Relaxed structures: R-3m Ba3Nb2O8(01-12) on P-3m1 La2O2Se(01-11)

2 cells of Ba3Nb2O8(01-12) on 3 of La2O2Se(01-11), with [20-2-1] along [10-1-1]; the film is strained by +1.8% and +0.8% in the plane and −0.8% along its normal. The learned potential PET-MAD placed the film on the substrate, for up to three pairs of terminations. DFT then relaxed up to 6 Å on each side of the interface, with the rest of the substrate held and the rest of the film rigid, and the same atoms of each slab alone.

The interface (24 Ba, 36 La, 16 Nb, 100 O and 18 Se atoms), relaxed in r2SCAN+rVV10:
194
Lattice="6.111 7.9754 0 -6.111 7.9754 0 0 0 50.4" pbc="T T F"
O -0.003 3.3 6.593
O -2.04 11.276 6.593
O 2.034 11.276 6.593
Se -2.039 7.755 7.077
Se 2.035 7.755 7.077
La -4.08 10.214 7.117
La -0.006 10.214 7.117
La 4.068 10.214 7.117
Se -0.002 15.73 7.077
La -4.076 5.404 7.503
La -0.002 5.404 7.503
La 4.072 5.404 7.503
O -2.038 4.385 8.271
O 2.036 4.385 8.271
O 0 12.36 8.271
O -4.076 9.692 9.46
O -0.002 9.692 9.46
O 4.072 9.692 9.46
La -0.004 0.635 10.213
La -2.041 8.611 10.213
La 2.033 8.611 10.213
Se -4.076 6.25 10.408
Se -0.002 6.25 10.408
Se 4.072 6.25 10.408
La -2.038 3.863 10.575
La 2.036 3.863 10.575
La -0.001 11.839 10.575
O 0 2.789 11.299
O -2.037 10.764 11.299
O 2.037 10.764 11.299
O 0 0.161 12.625
O -2.037 8.137 12.625
O 2.037 8.137 12.625
La -4.074 7.051 13.401
La 0 7.051 13.401
La 4.074 7.051 13.401
Se -2.037 4.683 13.544
Se 2.037 4.683 13.544
Se 0 12.658 13.544
La 0 2.314 13.687
La -2.037 10.289 13.687
La 2.037 10.289 13.687
O -4.074 9.204 14.463
O 0 9.204 14.463
O 4.074 9.204 14.463
O -4.074 6.576 15.789
O 0 6.576 15.789
O 4.074 6.576 15.789
La -2.037 5.49 16.565
La 2.037 5.49 16.565
La 0 13.466 16.565
Se 0 3.122 16.708
Se -2.037 11.097 16.708
Se 2.037 11.097 16.708
La -4.074 8.728 16.851
La 0 8.728 16.851
La 4.074 8.728 16.851
O -2.037 7.643 17.627
O 2.037 7.643 17.627
O 0 15.618 17.627
O -2.051 5.016 18.948
O 2.032 5.015 18.952
O 0 13.013 18.964
La -0.024 3.889 19.71
La 2.055 11.948 19.709
La -2.053 11.959 19.691
Se -0.002 9.555 19.805
Se -4.067 9.533 19.865
Se 4.047 9.511 19.881
La 2.039 7.143 20.055
La -2.055 7.161 20.055
La -0.005 15.133 20.08
O -0.025 6.041 20.77
O -4.075 6.109 20.83
O 4.074 6.107 20.832
O -0.075 3.347 22.04
O -2.044 11.421 22.023
O 2.071 11.422 22.051
La -0.02 10.399 22.615
La -3.994 10.359 22.799
La 3.97 10.274 22.893
La -0.052 5.482 23.095
Se 1.924 7.908 23.131
Se -1.95 7.963 23.172
Se -6.101 7.965 23.327
La -4.056 5.519 23.357
La 4.03 5.518 23.368
O 1.937 4.519 23.676
O -0.007 12.349 23.819
O -1.965 4.374 24.032
O 2.89 10.259 25.128
O -3.052 10.35 25.166
O -3.772 5.365 25.789
Ba 0.535 9.287 25.826
Ba 0.474 1.641 26.016
O 3.875 5.256 25.955
Nb -2.819 3.779 26.167
Nb -2.582 11.512 26.516
O -1.069 3.72 26.892
O -1.053 7.839 27.367
O -1.011 11.017 27.392
Ba 0.333 13.564 27.363
O -4.29 8.049 27.549
O 1.87 7.965 27.472
O 5.105 8.073 27.455
O 2.209 11.302 27.64
O 2.087 3.439 27.71
Ba 0.509 5.67 27.713
Nb -2.634 7.774 28.351
Nb 3.506 7.799 28.351
O 3.498 6.17 29.214
O -2.641 6.206 29.313
Ba 0.405 9.692 29.346
Ba 0.434 1.654 29.463
O -2.54 9.12 29.618
O 3.506 9.096 29.658
O 0.334 12.389 29.905
O 0.316 4.349 29.969
Ba -2.731 3.778 30.163
Ba -2.661 11.75 30.262
O 0.414 7.314 30.393
O 0.375 15.381 30.589
Nb 0.355 5.697 31.253
Nb 0.356 13.672 31.253
O -4.235 10.187 31.946
O 1.876 10.187 31.946
O -1.168 2.21 31.95
O -1.168 10.185 31.95
Ba -2.7 7.855 32.125
Ba 3.411 7.855 32.125
O -1.169 5.521 32.298
O 1.873 5.527 32.309
O -1.169 13.496 32.298
O 1.873 13.502 32.309
Nb 0.355 2.038 32.998
Nb 0.355 10.013 32.998
O -5.755 8.369 33.827
O 0.356 8.369 33.827
Ba -2.7 4 33.974
Ba -2.7 11.976 33.974
O 0.356 3.372 34.277
O 0.356 11.348 34.277
O -2.695 6.657 34.613
O 3.416 6.657 34.613
Ba 0.356 6.029 34.916
Ba 0.356 14.004 34.916
O -2.7 9.637 35.063
O 3.411 9.637 35.063
Nb -2.7 7.992 35.891
Nb 3.411 7.992 35.891
O -1.18 4.507 36.584
O 1.887 4.505 36.589
O -1.18 12.482 36.584
O 1.887 12.48 36.589
Ba 0.355 2.175 36.764
Ba 0.355 10.15 36.764
O -4.224 7.817 36.937
O -1.182 7.822 36.948
O 1.887 7.817 36.937
O 4.929 7.822 36.948
Nb -2.7 4.333 37.637
Nb -2.7 12.309 37.637
O -2.695 10.671 38.462
O 3.416 10.671 38.462
Ba 0.357 6.28 38.653
Ba 0.357 14.255 38.653
O -2.702 5.653 38.937
O 3.409 5.653 38.937
O 0.355 0.971 39.323
O 0.355 8.946 39.323
Ba -2.692 8.34 39.512
Ba 3.419 8.34 39.512
O 0.37 3.848 39.609
O 0.37 11.824 39.609
Nb 0.36 2.298 40.62
Nb 0.361 10.273 40.62
Ba -2.704 4.361 41.248
Ba -2.704 12.337 41.248
O -4.149 6.779 41.349
O -1.223 6.766 41.333
O 1.962 6.779 41.349
O 4.888 6.766 41.333
O -1.272 2.031 41.499
O -4.12 9.998 41.502
O -1.272 10.006 41.499
O 1.99 9.998 41.502
Nb 0.366 6.375 42.293
Nb 0.366 14.351 42.293
O 0.385 4.565 42.551
O 0.385 12.54 42.551
Ba -2.689 8.386 42.974
Ba 3.422 8.386 42.974
O 0.351 7.441 43.769
O 0.351 15.416 43.769

The strained slab of R-3m Ba3Nb2O8(01-12) alone (24 Ba, 16 Nb and 64 O atoms), relaxed in r2SCAN+rVV10:
104
Lattice="6.111 7.9754 0 -6.111 7.9754 0 0 0 32" pbc="T T F"
O -2.108 10.528 6.689
O 3.963 10.502 6.688
Ba 0.13 1.527 7.331
Ba 0.154 9.501 7.324
O -2.223 5.359 7.731
O 3.878 5.373 7.761
Nb -2.675 3.626 8.054
Nb -2.668 11.607 8.059
O 1.607 3.364 8.53
O 1.604 11.347 8.545
O -4.425 7.887 8.856
O 1.685 7.882 8.862
O -1.195 8.086 8.992
O 4.917 8.082 9.006
Ba 0.05 5.627 9.16
Ba 0.054 13.607 9.17
O -1.466 3.205 9.421
O -1.476 11.188 9.44
Nb -2.832 7.741 9.821
Nb 3.277 7.741 9.83
O -2.682 6.154 10.758
O 3.426 6.167 10.79
Ba 0.327 1.664 10.88
Ba 0.318 9.639 10.879
O -2.998 9.045 11.122
O 3.107 9.055 11.12
O 0.388 4.353 11.49
O 0.389 12.327 11.493
Ba -2.736 3.747 11.817
Ba -2.735 11.727 11.824
O 0.27 7.323 11.985
O 0.277 15.296 11.979
Nb 0.315 5.679 12.788
Nb 0.315 13.654 12.788
O -1.208 2.192 13.485
O -4.275 10.169 13.481
O -1.208 10.167 13.485
O 1.836 10.169 13.481
Ba -2.74 7.837 13.661
Ba 3.37 7.837 13.661
O -1.209 5.503 13.833
O 1.833 5.509 13.845
O -1.209 13.479 13.833
O 1.833 13.484 13.845
Nb 0.315 2.02 14.533
Nb 0.315 9.995 14.533
O -5.795 8.351 15.362
O 0.316 8.351 15.362
Ba -2.74 3.983 15.509
Ba -2.74 11.958 15.509
O 0.316 3.354 15.812
O 0.316 11.33 15.812
O -2.736 6.639 16.148
O 3.375 6.64 16.148
Ba 0.315 6.011 16.451
Ba 0.315 13.986 16.451
O -2.74 9.619 16.598
O 3.371 9.619 16.598
Nb -2.74 7.974 17.426
Nb 3.371 7.974 17.426
O -1.22 4.489 18.12
O 1.847 4.487 18.124
O -1.22 12.464 18.12
O 1.847 12.463 18.124
Ba 0.315 2.157 18.299
Ba 0.315 10.132 18.299
O -4.264 7.799 18.472
O -1.222 7.804 18.483
O 1.846 7.799 18.472
O 4.889 7.804 18.483
Nb -2.74 4.315 19.172
Nb -2.741 12.291 19.172
O -2.735 10.653 19.997
O 3.376 10.654 19.997
Ba 0.317 6.262 20.188
Ba 0.317 14.237 20.188
O -2.742 5.635 20.472
O 3.369 5.635 20.472
O 0.315 0.953 20.858
O 0.315 8.928 20.858
Ba -2.732 8.322 21.047
Ba 3.379 8.322 21.047
O 0.33 3.83 21.144
O 0.33 11.806 21.144
Nb 0.32 2.28 22.155
Nb 0.32 10.255 22.155
Ba -2.745 4.343 22.783
Ba -2.745 12.319 22.783
O -1.263 6.748 22.868
O 4.847 6.748 22.868
O -4.189 6.761 22.884
O 1.922 6.761 22.884
O -1.312 2.013 23.034
O -4.161 9.98 23.037
O -1.312 9.988 23.034
O 1.95 9.98 23.037
Nb 0.325 6.357 23.828
Nb 0.326 14.333 23.828
O 0.345 4.547 24.087
O 0.345 12.522 24.087
Ba -2.729 8.368 24.509
Ba 3.382 8.368 24.509
O 0.311 7.423 25.304
O 0.311 15.398 25.304
